Relaxed structures: Fm-3m Cu(111) on R-3c Ni3C(01-12)

4 cells of Cu(111) on 1 of Ni3C(01-12), with [1-21] along [2-1-10]; the film is strained by +4.0% and −0.9% in the plane and −0.9% along its normal. The learned potential PET-MAD placed the film on the substrate, for up to three pairs of terminations. DFT then relaxed up to 6 Å on each side of the interface, with the rest of the substrate held and the rest of the film rigid, and the same atoms of each slab alone.

The interface (8 C, 24 Cu and 24 Ni atoms), relaxed in r2SCAN+rVV10:
56
Lattice="4.548 0 0 0 5.0039 0 0 0 38.4" pbc="T T F"
Ni 3.829 0.146 7.372
Ni 2.995 2.644 7.372
C 0.037 1.788 7.674
C 2.241 4.29 7.677
Ni 1.524 0.881 8.247
Ni 0.752 3.384 8.246
Ni 3.792 1.56 9.422
Ni 3.033 4.061 9.422
Ni 1.54 2.212 10.489
Ni 0.736 4.713 10.488
C 0.008 1.322 11.081
C 2.268 3.824 11.081
Ni 3.021 0.426 11.666
Ni 3.803 2.928 11.667
Ni 0.793 1.088 12.746
Ni 1.481 3.59 12.746
Ni 3.014 1.761 13.838
Ni 3.808 4.263 13.838
C 4.532 0.86 14.441
C 2.292 3.361 14.442
Ni 0.714 2.501 14.923
Ni 1.561 5.002 14.923
Ni 3.702 0.654 16.124
Ni 3.12 3.155 16.129
Ni 1.396 1.39 17.004
Ni 0.881 3.893 17
C 4.521 0.334 17.764
C 2.297 2.838 17.772
Ni 3.438 1.573 18.669
Ni 3.386 4.076 18.672
Ni 1.141 0.213 19.141
Ni 1.102 2.717 19.13
Cu 2.755 0.27 20.929
Cu 2.738 2.769 20.924
Cu 0.39 3.989 21.043
Cu 0.397 1.48 21.052
Cu 4.164 0.238 23.038
Cu 1.916 1.501 22.985
Cu 4.16 2.743 23.025
Cu 1.913 4.008 22.98
Cu 1.09 0.246 25.03
Cu 3.356 1.493 25.04
Cu 1.091 2.748 25.023
Cu 3.353 3.992 25.04
Cu 2.544 0.241 27.055
Cu 0.27 1.492 27.055
Cu 2.544 2.743 27.055
Cu 0.27 3.994 27.055
Cu 4.013 0.236 29.066
Cu 1.739 1.488 29.066
Cu 4.013 2.739 29.066
Cu 1.739 3.989 29.066
Cu 0.941 0.237 31.063
Cu 3.215 1.488 31.063
Cu 0.941 2.739 31.063
Cu 3.215 3.99 31.063

The slab of R-3c Ni3C(01-12) alone (8 C and 24 Ni atoms), relaxed in r2SCAN+rVV10:
32
Lattice="4.548 0 0 0 5.0039 0 0 0 25.6" pbc="T T F"
Ni 3.829 0.146 6.83
Ni 2.995 2.644 6.831
C 0.037 1.788 7.133
C 2.241 4.29 7.136
Ni 1.524 0.881 7.705
Ni 0.752 3.384 7.705
Ni 3.792 1.56 8.88
Ni 3.033 4.061 8.88
Ni 1.54 2.212 9.947
Ni 0.736 4.713 9.946
C 0.008 1.322 10.539
C 2.268 3.824 10.539
Ni 3.021 0.426 11.124
Ni 3.803 2.928 11.125
Ni 0.793 1.088 12.205
Ni 1.481 3.59 12.205
Ni 3.014 1.761 13.296
Ni 3.808 4.263 13.296
C 4.544 0.867 13.884
C 2.278 3.369 13.884
Ni 0.73 2.486 14.441
Ni 1.544 4.987 14.44
Ni 3.769 0.648 15.556
Ni 3.052 3.15 15.555
Ni 1.523 1.323 16.583
Ni 0.75 3.825 16.583
C 0.013 0.412 17.269
C 2.26 2.914 17.268
Ni 3.781 2.008 17.803
Ni 3.04 4.511 17.804
Ni 0.929 0.232 18.771
Ni 1.344 2.734 18.77

The strained slab of Fm-3m Cu(111) alone (24 Cu atoms), relaxed in r2SCAN+rVV10:
24
Lattice="4.548 0 0 0 5.0039 0 0 0 23.04" pbc="T T F"
Cu 2.719 0.244 6.493
Cu 0.445 1.494 6.493
Cu 2.719 2.746 6.493
Cu 0.445 3.996 6.493
Cu 4.187 0.243 8.489
Cu 1.912 1.495 8.489
Cu 4.187 2.745 8.489
Cu 1.913 3.997 8.489
Cu 1.1 0.243 10.512
Cu 3.374 1.493 10.511
Cu 1.099 2.745 10.511
Cu 3.374 3.995 10.511
Cu 2.563 0.243 12.529
Cu 0.289 1.494 12.529
Cu 2.563 2.745 12.529
Cu 0.289 3.996 12.529
Cu 4.032 0.238 14.539
Cu 1.758 1.489 14.539
Cu 4.032 2.74 14.539
Cu 1.758 3.991 14.539
Cu 0.96 0.238 16.537
Cu 3.234 1.489 16.537
Cu 0.96 2.74 16.537
Cu 3.234 3.991 16.537

The interface (8 C, 24 Cu and 24 Ni atoms), relaxed in r2SCAN+rVV10:
56
Lattice="4.548 0 0 0 5.0039 0 0 0 38.4" pbc="T T F"
Ni 3.619 1.508 7.268
Ni 3.202 4.01 7.266
Ni 1.522 2.223 8.253
Ni 0.754 4.725 8.25
C 4.531 1.326 8.778
C 2.292 3.828 8.778
Ni 3.01 0.421 9.453
Ni 3.812 2.924 9.453
Ni 0.774 1.103 10.491
Ni 1.499 3.605 10.491
Ni 3.006 1.758 11.598
Ni 3.816 4.26 11.599
C 0 0.87 12.159
C 2.274 3.372 12.159
Ni 0.741 2.482 12.743
Ni 1.534 4.983 12.743
Ni 3.755 0.653 13.835
Ni 3.067 3.155 13.835
Ni 1.528 1.319 14.909
Ni 0.749 3.822 14.909
C 4.543 0.423 15.499
C 2.281 2.922 15.5
Ni 3.804 2.024 16.108
Ni 3.022 4.525 16.102
Ni 0.773 0.174 17.155
Ni 1.497 2.69 17.156
Ni 3.002 0.839 18.32
Ni 3.781 3.361 18.348
C 2.281 2.443 18.872
C 4.513 4.961 18.863
Ni 0.683 1.6 19.242
Ni 1.53 4.083 19.28
Cu 3.094 1.838 20.783
Cu 3.296 4.337 20.996
Cu 0.962 0.427 21.28
Cu 0.834 2.937 21.27
Cu 2.476 0.5 23.116
Cu 2.458 2.999 23.068
Cu 0.094 1.705 23.163
Cu 0.126 4.217 23.203
Cu 1.613 1.733 25.131
Cu 3.881 0.469 25.196
Cu 3.873 2.968 25.181
Cu 1.623 4.231 25.154
Cu 0.793 0.473 27.189
Cu 3.067 1.724 27.189
Cu 0.793 2.975 27.189
Cu 3.067 4.226 27.189
Cu 2.262 0.468 29.199
Cu 4.536 1.719 29.199
Cu 2.262 2.97 29.199
Cu 4.536 4.221 29.199
Cu 3.738 0.469 31.197
Cu 1.464 1.719 31.197
Cu 3.738 2.97 31.197
Cu 1.464 4.221 31.197

The slab of R-3c Ni3C(01-12) alone (8 C and 24 Ni atoms), relaxed in r2SCAN+rVV10:
32
Lattice="4.548 0 0 0 5.0039 0 0 0 25.6" pbc="T T F"
Ni 3.619 1.508 6.829
Ni 3.202 4.01 6.828
Ni 1.522 2.223 7.815
Ni 0.754 4.725 7.812
C 4.531 1.326 8.34
C 2.292 3.828 8.34
Ni 3.01 0.421 9.015
Ni 3.812 2.924 9.015
Ni 0.774 1.103 10.053
Ni 1.499 3.605 10.053
Ni 3.006 1.758 11.16
Ni 3.816 4.26 11.16
C 0 0.87 11.72
C 2.274 3.372 11.72
Ni 0.741 2.482 12.305
Ni 1.534 4.983 12.305
Ni 3.755 0.653 13.397
Ni 3.067 3.155 13.397
Ni 1.526 1.325 14.467
Ni 0.749 3.828 14.467
C 4.541 0.427 15.064
C 2.281 2.929 15.065
Ni 3.81 2.035 15.672
Ni 3.013 4.537 15.672
Ni 0.755 0.178 16.717
Ni 1.52 2.68 16.717
Ni 3.023 0.843 17.922
Ni 3.8 3.345 17.922
C 2.303 2.441 18.474
C 4.52 4.942 18.474
Ni 0.717 1.591 18.76
Ni 1.558 4.093 18.76
